Relaxed point defects in Zr5Ti7O24 (Pc)

Each is one defect in a periodic cell, named by the atoms that it adds and removes. Nearby atoms may have rearranged, and its site needn't be the most stable one. Unless it was free, the lattice is the bulk crystal's, which may come from another functional.

W in place of one Zr atom (O96Ti28WZr19, charge +2), relaxed in HSE06:
144
Lattice="-10.7032 0 0.0163 -5.3497 0 -10.0206 0 -14.3918 0" pbc="T T T"
Zr -10.695 -13.239 -10.007
Ti -13.413 -1.218 -9.999
O -12.435 -7.354 -9.81
O -7.071 -7.365 -9.816
O -15.113 -7.04 -9.806
O -9.762 -7.022 -9.822
O -14.987 -11.999 -9.412
O -12.25 -2.455 -9.377
O -6.919 -2.446 -9.392
O -9.549 -11.753 -9.346
O -6.048 -9.559 -9.219
O -11.392 -9.517 -9.218
O -14.052 -4.852 -9.193
O -8.697 -4.855 -9.212
O -6.88 -12.1 -9.087
O -12.223 -12.047 -9.015
O -14.884 -2.284 -9.018
O -9.505 -2.319 -8.986
O -13.96 -9.628 -8.75
O -8.629 -9.504 -8.72
O -11.264 -4.753 -8.722
O -5.919 -4.751 -8.737
O -8.494 -0.065 -8.461
O -5.766 -14.226 -8.449
O -13.786 -0.13 -8.379
O -11.149 -14.272 -8.277
Ti -4.71 -6.012 -8.155
Ti -12.747 -8.355 -8.148
Ti -7.364 -8.305 -8.134
Ti -10.057 -6.029 -8.144
Zr -10.324 -10.672 -7.77
Zr -4.958 -10.671 -7.754
Zr -12.98 -3.666 -7.808
Zr -7.662 -3.625 -7.83
Ti -12.79 -13.182 -7.556
Ti -7.499 -13.163 -7.564
Ti -10.103 -1.199 -7.485
Ti -4.709 -1.247 -7.496
O -11.061 -7.354 -7.315
O -5.704 -7.347 -7.307
O -13.737 -7.028 -7.31
O -8.381 -7 -7.309
O -13.968 -11.882 -6.927
O -8.605 -11.878 -6.897
O -5.944 -2.418 -6.851
O -11.309 -2.424 -6.829
O -12.128 -9.502 -6.705
O -6.752 -9.522 -6.717
O -9.469 -4.871 -6.69
O -4.113 -4.877 -6.699
O -14.06 -2.351 -6.551
O -11.362 -11.964 -6.465
O -5.988 -12.008 -6.541
O -8.698 -2.342 -6.525
O -9.531 -9.568 -6.201
O -4.178 -9.58 -6.222
O -12.23 -4.79 -6.227
O -6.886 -4.769 -6.24
O -7.036 -14.112 -6.005
O -12.409 -14.054 -5.895
O -9.763 -0.112 -5.879
O -4.415 -0.124 -5.925
Ti -10.781 -8.324 -5.632
Ti -5.436 -8.33 -5.633
Ti -13.454 -6.053 -5.634
Ti -8.102 -6.013 -5.632
Zr -13.166 -10.786 -5.332
Zr -7.832 -10.748 -5.31
Zr -10.543 -3.682 -5.273
Zr -5.197 -3.688 -5.262
Ti -5.434 -13.176 -5.088
Ti -10.783 -13.173 -5.043
Zr -13.369 -1.151 -4.995
Zr -8.002 -1.134 -4.991
O -12.441 -7.368 -4.796
O -7.091 -7.368 -4.813
O -4.399 -7.054 -4.805
O -9.757 -7.033 -4.79
O -4.215 -11.95 -4.417
O -9.57 -11.925 -4.402
O -12.197 -2.616 -4.332
O -6.853 -2.621 -4.333
O -11.363 -9.529 -4.199
O -6.03 -9.541 -4.209
O -8.715 -4.862 -4.187
O -3.367 -4.884 -4.206
O -6.818 -12.085 -4.021
O -4.147 -2.369 -3.974
O -9.52 -2.349 -3.962
O -12.151 -12.046 -3.932
O -8.599 -9.626 -3.709
O -3.231 -9.65 -3.742
O -11.285 -4.856 -3.702
O -5.938 -4.865 -3.707
O -5.841 -14.354 -3.49
O -11.175 -14.329 -3.427
O -8.508 -0.1 -3.264
O -3.14 -0.106 -3.286
Ti -2.022 -8.392 -3.146
Ti -7.381 -8.349 -3.141
Ti -10.047 -6.067 -3.116
Ti -4.688 -6.074 -3.128
Zr -4.955 -10.77 -2.85
Zr -10.299 -10.757 -2.838
Zr -2.294 -3.698 -2.79
Zr -7.64 -3.68 -2.744
Ti -10.119 -1.231 -2.584
Ti -4.793 -1.219 -2.562
Ti -7.411 -13.191 -2.51
Ti -2.091 -13.194 -2.528
O -11.046 -7.403 -2.284
O -5.712 -7.388 -2.305
O -3.016 -7.058 -2.296
O -8.375 -7.035 -2.285
O -8.579 -11.92 -1.888
O -5.937 -2.501 -1.869
O -3.246 -11.95 -1.838
O -11.285 -2.451 -1.849
O -1.421 -9.566 -1.705
O -6.784 -9.516 -1.693
O -9.439 -4.855 -1.683
O -4.095 -4.901 -1.692
O -11.287 -12.145 -1.492
O -6.006 -12.043 -1.549
O -3.331 -2.427 -1.462
O -8.698 -2.301 -1.46
O -9.553 -9.647 -1.21
O -4.21 -9.607 -1.248
O -6.862 -4.799 -1.181
O -1.508 -4.801 -1.208
O -7.115 -14.266 -0.88
O -4.383 -0.307 -0.945
O -1.734 -14.213 -0.829
O -9.815 -0.088 -0.841
Ti -10.764 -8.377 -0.62
Ti -5.421 -8.345 -0.629
Ti -2.744 -6.054 -0.63
Ti -8.107 -6.049 -0.609
Zr -7.809 -10.719 -0.342
Zr -2.568 -10.661 -0.26
Zr -10.521 -3.618 -0.305
Zr -5.139 -3.64 -0.318
W -0.119 -13.249 -0.004
Ti -2.798 -1.248 -0.035

W in place of one Zr atom (O96Ti28WZr19, charge +1, atomic moments summing to 1 μB), loosely relaxed in HSE06:
144
Lattice="-10.7032 0 0.0163 -5.3497 0 -10.0206 0 -14.3918 0" pbc="T T T"
Zr -10.686 -13.24 -10.007
O -12.436 -7.353 -9.813
O -7.076 -7.353 -9.818
O -15.115 -7.036 -9.812
O -9.768 -7.025 -9.822
O -14.933 -11.908 -9.443
O -12.253 -2.453 -9.385
O -6.914 -2.452 -9.395
O -9.524 -11.765 -9.345
O -11.385 -9.516 -9.21
O -6.044 -9.536 -9.224
O -14.049 -4.859 -9.192
O -8.699 -4.855 -9.209
O -12.198 -12.041 -9
O -6.823 -12.043 -9.017
O -14.869 -2.312 -8.993
O -9.499 -2.317 -8.983
O -13.96 -9.606 -8.748
O -8.619 -9.514 -8.727
O -11.265 -4.751 -8.725
O -5.918 -4.752 -8.738
O -8.491 -0.061 -8.46
O -5.781 -14.276 -8.446
O -13.788 -0.129 -8.372
O -11.146 -14.271 -8.278
Ti -12.743 -8.351 -8.15
Ti -4.711 -6.015 -8.158
Ti -7.363 -8.307 -8.137
Ti -10.06 -6.023 -8.144
Zr -10.319 -10.681 -7.775
Zr -4.964 -10.726 -7.809
Zr -12.992 -3.636 -7.825
Zr -7.663 -3.62 -7.83
Ti -12.783 -13.186 -7.554
Ti -7.477 -13.161 -7.565
Ti -10.098 -1.198 -7.491
Ti -4.741 -1.223 -7.519
O -11.06 -7.351 -7.311
O -5.704 -7.351 -7.312
O -13.737 -7.027 -7.313
O -8.382 -6.999 -7.312
O -13.967 -11.896 -6.925
O -8.602 -11.887 -6.893
O -5.959 -2.418 -6.853
O -11.315 -2.411 -6.829
O -12.134 -9.503 -6.702
O -6.772 -9.516 -6.713
O -9.475 -4.871 -6.687
O -4.127 -4.887 -6.695
O -11.361 -11.966 -6.464
O -5.986 -12.007 -6.517
O -14.077 -2.365 -6.536
O -8.709 -2.347 -6.517
O -9.538 -9.575 -6.206
O -4.191 -9.606 -6.24
O -12.24 -4.775 -6.234
O -6.891 -4.768 -6.244
O -7.042 -14.111 -5.993
O -12.409 -14.056 -5.893
O -9.768 -0.112 -5.878
O -4.424 -0.128 -5.923
Ti -5.425 -8.354 -5.647
Ti -10.785 -8.327 -5.633
Ti -13.453 -6.041 -5.642
Ti -8.099 -6.02 -5.634
Zr -13.178 -10.787 -5.338
Zr -7.83 -10.752 -5.314
Zr -10.537 -3.662 -5.269
Zr -5.196 -3.675 -5.279
Ti -5.434 -13.179 -5.08
Ti -10.785 -13.174 -5.038
Zr -13.378 -1.157 -5.007
Zr -8.015 -1.135 -4.982
O -12.441 -7.364 -4.801
O -7.091 -7.369 -4.814
O -4.4 -7.063 -4.811
O -9.756 -7.037 -4.795
O -4.217 -11.953 -4.408
O -9.576 -11.925 -4.402
O -12.197 -2.609 -4.329
O -6.851 -2.614 -4.335
O -11.365 -9.527 -4.196
O -6.027 -9.546 -4.208
O -8.712 -4.864 -4.188
O -3.36 -4.886 -4.203
O -6.819 -12.085 -4.013
O -4.146 -2.372 -3.969
O -12.158 -12.047 -3.936
O -9.513 -2.346 -3.942
O -8.598 -9.63 -3.716
O -3.236 -9.648 -3.747
O -11.281 -4.85 -3.708
O -5.933 -4.861 -3.718
O -5.837 -14.352 -3.478
O -11.165 -14.315 -3.416
O -8.504 -0.097 -3.257
O -3.137 -0.106 -3.294
Ti -2.029 -8.385 -3.153
Ti -7.379 -8.358 -3.14
Ti -10.046 -6.065 -3.122
Ti -4.692 -6.074 -3.139
Zr -10.311 -10.761 -2.833
Zr -4.958 -10.77 -2.842
Zr -7.645 -3.676 -2.751
Zr -2.293 -3.695 -2.787
Ti -4.784 -1.22 -2.559
Ti -7.41 -13.189 -2.507
Ti -2.084 -13.198 -2.521
Ti -10.124 -1.205 -2.531
O -11.053 -7.392 -2.294
O -5.71 -7.391 -2.308
O -3.02 -7.056 -2.299
O -8.376 -7.038 -2.29
O -8.591 -11.927 -1.897
O -11.286 -2.461 -1.85
O -5.936 -2.496 -1.873
O -3.253 -11.956 -1.836
O -6.793 -9.52 -1.688
O -1.435 -9.547 -1.704
O -9.446 -4.865 -1.682
O -4.104 -4.899 -1.692
O -11.317 -12.1 -1.479
O -6.009 -12.043 -1.541
O -3.329 -2.423 -1.462
O -8.691 -2.34 -1.453
O -9.562 -9.632 -1.224
O -4.21 -9.614 -1.244
O -6.866 -4.799 -1.188
O -1.514 -4.802 -1.209
O -7.099 -14.261 -0.877
O -1.723 -14.242 -0.86
O -4.374 -0.307 -0.942
O -9.762 -0.191 -0.81
Ti -10.769 -8.368 -0.629
Ti -5.424 -8.354 -0.631
Ti -2.754 -6.05 -0.632
Ti -8.107 -6.049 -0.615
Zr -7.842 -10.743 -0.319
Zr -2.541 -10.679 -0.26
Zr -10.515 -3.615 -0.303
Zr -5.148 -3.628 -0.314
W -0.103 -13.241 -0.012
Ti -8.09 -1.194 0.003
Ti -2.775 -1.232 -0.042

W in place of one Zr atom (O96Ti28WZr19, atomic moments summing to 1.9 μB), loosely relaxed in HSE06:
144
Lattice="-10.7032 0 0.0163 -5.3497 0 -10.0206 0 -14.3918 0" pbc="T T T"
O -12.437 -7.354 -9.816
O -7.08 -7.345 -9.821
O -15.119 -7.039 -9.82
O -9.772 -7.03 -9.823
O -14.942 -11.869 -9.437
O -9.523 -11.775 -9.358
O -12.257 -2.459 -9.393
O -6.902 -2.448 -9.389
O -11.377 -9.513 -9.204
O -6.04 -9.529 -9.226
O -14.042 -4.874 -9.19
O -8.694 -4.858 -9.205
O -12.198 -12.04 -8.995
O -6.822 -12.028 -9.011
O -14.852 -2.354 -8.967
O -9.498 -2.328 -8.977
O -13.962 -9.595 -8.751
O -8.615 -9.524 -8.74
O -11.267 -4.751 -8.73
O -5.917 -4.755 -8.743
O -13.777 -0.15 -8.362
O -8.469 -0.082 -8.44
O -11.134 -14.273 -8.28
O -5.736 -14.264 -8.307
Ti -12.739 -8.351 -8.154
Ti -4.711 -6.022 -8.165
Ti -7.365 -8.315 -8.144
Ti -10.062 -6.02 -8.147
Zr -4.964 -10.758 -7.838
Zr -10.315 -10.695 -7.787
Zr -13.005 -3.617 -7.835
Zr -7.655 -3.619 -7.826
Ti -12.78 -13.194 -7.555
Ti -7.447 -13.185 -7.558
Ti -10.102 -1.208 -7.492
Ti -4.744 -1.22 -7.526
O -5.704 -7.354 -7.32
O -11.061 -7.349 -7.311
O -13.739 -7.032 -7.318
O -8.384 -7.005 -7.317
O -13.968 -11.911 -6.921
O -8.595 -11.894 -6.906
O -11.324 -2.415 -6.831
O -5.977 -2.433 -6.843
O -12.141 -9.506 -6.703
O -6.792 -9.503 -6.706
O -9.483 -4.879 -6.684
O -4.144 -4.906 -6.691
O -11.354 -11.976 -6.479
O -5.993 -11.991 -6.497
O -14.083 -2.405 -6.49
O -8.723 -2.368 -6.506
O -4.199 -9.615 -6.252
O -9.543 -9.585 -6.217
O -12.247 -4.773 -6.242
O -6.893 -4.774 -6.247
O -12.41 -14.071 -5.9
O -7.06 -14.095 -5.945
O -9.774 -0.126 -5.879
O -4.424 -0.145 -5.876
Ti -5.422 -8.365 -5.658
Ti -13.453 -6.036 -5.65
Ti -10.786 -8.337 -5.639
Ti -8.098 -6.031 -5.639
Zr -13.19 -10.783 -5.348
Zr -7.823 -10.77 -5.33
Zr -10.535 -3.66 -5.267
Zr -5.185 -3.66 -5.295
Ti -5.43 -13.188 -5.074
Ti -10.788 -13.181 -5.047
Zr -8.03 -1.151 -4.977
Zr -2.677 -1.163 -5.011
O -12.442 -7.363 -4.81
O -7.089 -7.364 -4.815
O -4.4 -7.071 -4.814
O -9.755 -7.049 -4.8
O -9.574 -11.933 -4.414
O -4.218 -11.95 -4.407
O -12.189 -2.616 -4.327
O -6.845 -2.614 -4.332
O -11.368 -9.527 -4.199
O -6.014 -9.542 -4.207
O -8.705 -4.875 -4.189
O -3.347 -4.897 -4.2
O -12.174 -12.05 -3.979
O -6.811 -12.072 -3.997
O -9.505 -2.364 -3.933
O -4.135 -2.391 -3.946
O -3.24 -9.646 -3.754
O -8.583 -9.635 -3.735
O -11.278 -4.855 -3.714
O -5.927 -4.858 -3.728
O -11.168 -14.316 -3.422
O -5.827 -14.342 -3.45
O -8.502 -0.105 -3.254
O -3.127 -0.119 -3.274
Ti -2.034 -8.38 -3.163
Ti -4.694 -6.073 -3.151
Ti -7.378 -8.369 -3.146
Ti -10.044 -6.072 -3.128
Zr -10.315 -10.772 -2.843
Zr -4.965 -10.779 -2.848
Zr -7.647 -3.681 -2.758
Zr -2.294 -3.695 -2.787
Ti -4.778 -1.221 -2.553
Ti -7.417 -13.185 -2.507
Ti -2.06 -13.18 -2.531
Ti -10.127 -1.192 -2.504
O -11.059 -7.388 -2.304
O -5.709 -7.39 -2.311
O -3.024 -7.058 -2.301
O -8.378 -7.045 -2.296
O -8.599 -11.928 -1.899
O -11.298 -2.478 -1.854
O -5.939 -2.5 -1.873
O -3.259 -11.952 -1.848
O -6.808 -9.517 -1.682
O -1.455 -9.529 -1.701
O -9.457 -4.88 -1.68
O -4.113 -4.902 -1.691
O -11.309 -12.079 -1.56
O -6.02 -12.036 -1.534
O -8.694 -2.378 -1.449
O -3.333 -2.435 -1.449
O -4.218 -9.62 -1.251
O -9.57 -9.624 -1.238
O -6.869 -4.805 -1.196
O -1.517 -4.806 -1.21
O -7.118 -14.254 -0.87
O -4.387 -0.318 -0.923
O -1.749 -14.228 -0.844
O -9.793 -0.279 -0.804
Ti -10.777 -8.37 -0.637
Ti -5.43 -8.361 -0.637
Ti -8.111 -6.054 -0.621
Ti -2.763 -6.051 -0.634
Zr -7.869 -10.759 -0.312
Zr -2.538 -10.689 -0.278
Zr -10.513 -3.617 -0.309
Zr -5.156 -3.626 -0.316
Zr -5.352 -13.239 0.007
W -0.146 -13.249 -0.012
Ti -8.12 -1.191 -0.008
Ti -2.774 -1.236 -0.038

W in place of one Zr atom (O96Ti28WZr19, charge -1, atomic moments summing to 2.9 μB), loosely relaxed in HSE06:
144
Lattice="-10.7032 0 0.0163 -5.3497 0 -10.0206 0 -14.3918 0" pbc="T T T"
O -12.444 -7.362 -9.815
O -7.085 -7.353 -9.824
O -15.118 -7.048 -9.809
O -9.784 -7.017 -9.833
O -14.956 -11.854 -9.436
O -9.535 -11.767 -9.355
O -12.266 -2.461 -9.391
O -6.912 -2.454 -9.382
O -11.385 -9.521 -9.203
O -6.051 -9.539 -9.231
O -14.038 -4.88 -9.18
O -8.702 -4.855 -9.204
O -12.214 -12.054 -9.022
O -6.843 -12.036 -9.039
O -14.857 -2.352 -8.97
O -9.53 -2.298 -9.005
O -13.965 -9.588 -8.739
O -8.628 -9.522 -8.725
O -11.275 -4.752 -8.731
O -5.911 -4.765 -8.745
O -8.471 -0.07 -8.456
O -13.776 -0.142 -8.384
O -11.139 -14.278 -8.287
O -5.733 -14.263 -8.323
Ti -4.705 -6.023 -8.158
Ti -12.732 -8.343 -8.142
Ti -7.368 -8.301 -8.125
Ti -10.052 -6.006 -8.128
Zr -10.307 -10.684 -7.779
Zr -4.962 -10.738 -7.82
Zr -7.637 -3.65 -7.78
Zr -13.001 -3.616 -7.831
Ti -12.781 -13.196 -7.565
Ti -7.441 -13.183 -7.568
Ti -10.1 -1.213 -7.498
Ti -4.733 -1.204 -7.526
O -8.41 -7.035 -7.35
O -11.067 -7.351 -7.309
O -5.71 -7.349 -7.307
O -13.741 -7.036 -7.307
O -13.959 -11.911 -6.922
O -8.583 -11.892 -6.909
O -11.308 -2.422 -6.829
O -5.961 -2.393 -6.838
O -12.134 -9.516 -6.704
O -6.775 -9.525 -6.717
O -4.122 -4.897 -6.696
O -9.483 -4.834 -6.711
O -11.34 -11.993 -6.506
O -5.978 -12.01 -6.518
O -14.059 -2.384 -6.503
O -8.7 -2.331 -6.528
O -9.538 -9.588 -6.203
O -4.192 -9.626 -6.237
O -12.241 -4.782 -6.235
O -6.837 -4.685 -6.233
O -7.052 -14.101 -5.963
O -12.407 -14.086 -5.924
O -9.769 -0.109 -5.89
O -4.412 -0.133 -5.881
Ti -5.44 -8.356 -5.631
Ti -10.788 -8.336 -5.625
Ti -13.452 -6.033 -5.639
Ti -8.123 -6.032 -5.615
Zr -13.205 -10.776 -5.347
Zr -7.821 -10.767 -5.326
Zr -5.21 -3.668 -5.311
Zr -10.535 -3.67 -5.244
Ti -10.795 -13.179 -5.063
Ti -5.432 -13.191 -5.074
Zr -2.67 -1.159 -5
Zr -8.031 -1.139 -4.978
O -7.043 -7.476 -4.803
O -12.446 -7.374 -4.805
O -9.77 -7.076 -4.76
O -4.395 -7.068 -4.809
O -4.233 -11.951 -4.398
O -9.589 -11.935 -4.416
O -12.2 -2.629 -4.328
O -6.853 -2.595 -4.313
O -6.004 -9.594 -4.2
O -11.375 -9.536 -4.195
O -3.363 -4.894 -4.201
O -8.764 -4.817 -4.166
O -12.207 -12.075 -4.01
O -6.845 -12.107 -4.026
O -4.142 -2.378 -3.953
O -9.526 -2.328 -3.954
O -8.58 -9.652 -3.724
O -3.24 -9.646 -3.742
O -11.302 -4.871 -3.701
O -5.949 -4.872 -3.726
O -5.833 -14.351 -3.464
O -11.185 -14.34 -3.453
O -8.513 -0.091 -3.254
O -3.133 -0.107 -3.279
Ti -7.368 -8.365 -3.159
Ti -2.03 -8.382 -3.149
Ti -10.046 -6.069 -3.117
Ti -4.703 -6.071 -3.148
Zr -10.295 -10.766 -2.84
Zr -4.954 -10.771 -2.826
Zr -7.656 -3.673 -2.76
Zr -2.303 -3.699 -2.779
Ti -4.777 -1.224 -2.556
Ti -7.409 -13.185 -2.514
Ti -2.061 -13.17 -2.536
Ti -10.14 -1.178 -2.509
O -11.064 -7.397 -2.289
O -5.71 -7.397 -2.308
O -3.025 -7.057 -2.301
O -8.375 -7.034 -2.301
O -8.568 -11.915 -1.893
O -11.3 -2.48 -1.856
O -5.933 -2.498 -1.864
O -3.227 -11.939 -1.834
O -6.78 -9.539 -1.681
O -1.444 -9.546 -1.697
O -9.475 -4.892 -1.651
O -4.117 -4.895 -1.696
O -11.254 -12.128 -1.622
O -5.98 -12.074 -1.566
O -8.693 -2.376 -1.46
O -3.324 -2.423 -1.462
O -9.559 -9.617 -1.232
O -4.207 -9.606 -1.238
O -6.878 -4.804 -1.197
O -1.531 -4.804 -1.2
O -7.107 -14.27 -0.877
O -1.739 -14.236 -0.855
O -4.375 -0.306 -0.938
O -9.783 -0.278 -0.815
Ti -10.78 -8.37 -0.63
Ti -5.436 -8.359 -0.628
Ti -8.116 -6.052 -0.618
Ti -2.773 -6.056 -0.623
Zr -7.868 -10.738 -0.3
Zr -10.526 -3.609 -0.302
Zr -5.162 -3.625 -0.305
Zr -2.544 -10.664 -0.248
Zr -5.342 -13.247 0.007
W -0.14 -13.245 -0.016
Ti -8.119 -1.191 -0.019
Ti -2.768 -1.238 -0.037

W in place of one Zr atom (O96Ti28WZr19, charge -2), relaxed in HSE06:
144
Lattice="-10.7032 0 0.0163 -5.3497 0 -10.0206 0 -14.3918 0" pbc="T T T"
Ti -8.222 -1.347 -10.002
O -12.445 -7.342 -9.816
O -7.08 -7.331 -9.81
O -15.122 -7.029 -9.827
O -9.777 -7.044 -9.826
O -14.952 -11.898 -9.498
O -9.532 -11.774 -9.36
O -12.265 -2.462 -9.368
O -6.932 -2.54 -9.365
O -11.361 -9.494 -9.192
O -6.018 -9.535 -9.226
O -14.038 -4.864 -9.178
O -8.678 -4.9 -9.182
O -6.849 -12.1 -9.111
O -12.201 -12.039 -9.044
O -14.863 -2.344 -8.95
O -9.544 -2.409 -8.906
O -13.956 -9.602 -8.771
O -8.602 -9.524 -8.748
O -11.273 -4.765 -8.74
O -5.916 -4.777 -8.734
O -5.78 -14.26 -8.38
O -13.789 -0.164 -8.354
O -8.512 -0.15 -8.353
O -11.154 -14.275 -8.313
Ti -12.734 -8.346 -8.157
Ti -10.063 -5.995 -8.16
Ti -4.708 -6.03 -8.171
Ti -7.361 -8.32 -8.149
Zr -4.918 -10.809 -7.919
Zr -10.293 -10.681 -7.803
Zr -13.033 -3.588 -7.789
Zr -7.684 -3.64 -7.797
Ti -12.787 -13.192 -7.6
Ti -7.421 -13.236 -7.594
Ti -10.128 -1.184 -7.471
Ti -4.765 -1.162 -7.548
O -5.692 -7.356 -7.323
O -11.063 -7.344 -7.326
O -13.733 -7.033 -7.32
O -8.376 -7.018 -7.301
O -13.95 -11.905 -6.95
O -8.553 -11.893 -6.962
O -5.988 -2.409 -6.86
O -11.355 -2.409 -6.813
O -12.14 -9.493 -6.704
O -6.802 -9.486 -6.689
O -9.486 -4.882 -6.678
O -4.138 -4.891 -6.689
O -11.345 -11.97 -6.541
O -5.977 -11.999 -6.543
O -14.106 -2.382 -6.457
O -8.764 -2.396 -6.456
O -4.198 -9.628 -6.287
O -9.54 -9.58 -6.228
O -12.252 -4.767 -6.239
O -6.889 -4.774 -6.239
O -12.432 -14.054 -5.953
O -7.066 -14.101 -5.946
O -9.799 -0.135 -5.884
O -4.426 -0.126 -5.888
Ti -5.391 -8.395 -5.666
Ti -10.774 -8.306 -5.667
Ti -13.455 -6.025 -5.65
Ti -8.09 -6.042 -5.633
Zr -13.154 -10.804 -5.353
Zr -7.796 -10.791 -5.383
Zr -10.518 -3.61 -5.255
Zr -5.184 -3.608 -5.326
Ti -5.432 -13.174 -5.096
Ti -10.843 -13.14 -5.063
Zr -8.091 -1.134 -4.961
Zr -2.661 -1.1 -4.935
O -7.07 -7.352 -4.806
O -12.422 -7.333 -4.825
O -4.388 -7.072 -4.822
O -9.742 -7.038 -4.805
O -9.516 -11.933 -4.489
O -4.179 -11.963 -4.444
O -6.859 -2.578 -4.352
O -12.198 -2.613 -4.321
O -11.341 -9.469 -4.208
O -5.952 -9.53 -4.18
O -8.686 -4.867 -4.181
O -3.323 -4.906 -4.18
O -6.779 -12.064 -4.032
O -12.094 -12 -4.04
O -9.512 -2.353 -3.897
O -4.145 -2.409 -3.947
O -8.53 -9.628 -3.782
O -3.201 -9.648 -3.775
O -11.262 -4.834 -3.712
O -5.911 -4.827 -3.743
O -11.255 -14.338 -3.548
O -5.839 -14.32 -3.456
Ti -2.027 -8.347 -3.169
Ti -4.703 -6.052 -3.17
O -3.147 -0.219 -3.191
O -8.549 -0.059 -3.235
Ti -7.34 -8.356 -3.137
Ti -10.029 -6.044 -3.128
Zr -10.227 -10.722 -2.974
Zr -4.875 -10.817 -2.861
Zr -2.291 -3.681 -2.786
Zr -7.66 -3.621 -2.764
Ti -4.731 -1.178 -2.577
Ti -7.385 -13.181 -2.535
Ti -10.157 -1.089 -2.413
Ti -1.739 -13.247 -2.309
O -11.052 -7.357 -2.317
O -5.707 -7.381 -2.313
O -3.026 -7.05 -2.312
O -8.366 -7.033 -2.302
O -8.563 -11.908 -1.961
O -5.974 -2.496 -1.89
O -3.2 -11.941 -1.822
O -11.319 -2.443 -1.822
O -6.839 -9.492 -1.655
O -1.509 -9.424 -1.67
O -9.474 -4.868 -1.666
O -4.149 -4.938 -1.672
O -5.99 -12.038 -1.572
O -11.185 -11.86 -1.605
O -3.403 -2.517 -1.417
O -8.713 -2.352 -1.415
O -9.569 -9.581 -1.288
O -4.232 -9.617 -1.264
O -6.893 -4.787 -1.208
O -1.533 -4.805 -1.215
O -7.126 -14.238 -0.886
O -4.451 -0.386 -0.87
Ti -10.786 -8.375 -0.654
O -9.746 -0.238 -0.727
O -1.832 -0.067 -0.698
Ti -5.443 -8.362 -0.642
Ti -2.772 -6.056 -0.633
Ti -8.126 -6.039 -0.617
Zr -5.201 -3.611 -0.355
W -0.298 -13.27 -0.261
Zr -7.917 -10.779 -0.332
Zr -2.545 -10.705 -0.334
Zr -10.542 -3.597 -0.289
Zr -5.347 -13.226 -0.021
Ti -8.092 -1.189 -0.002
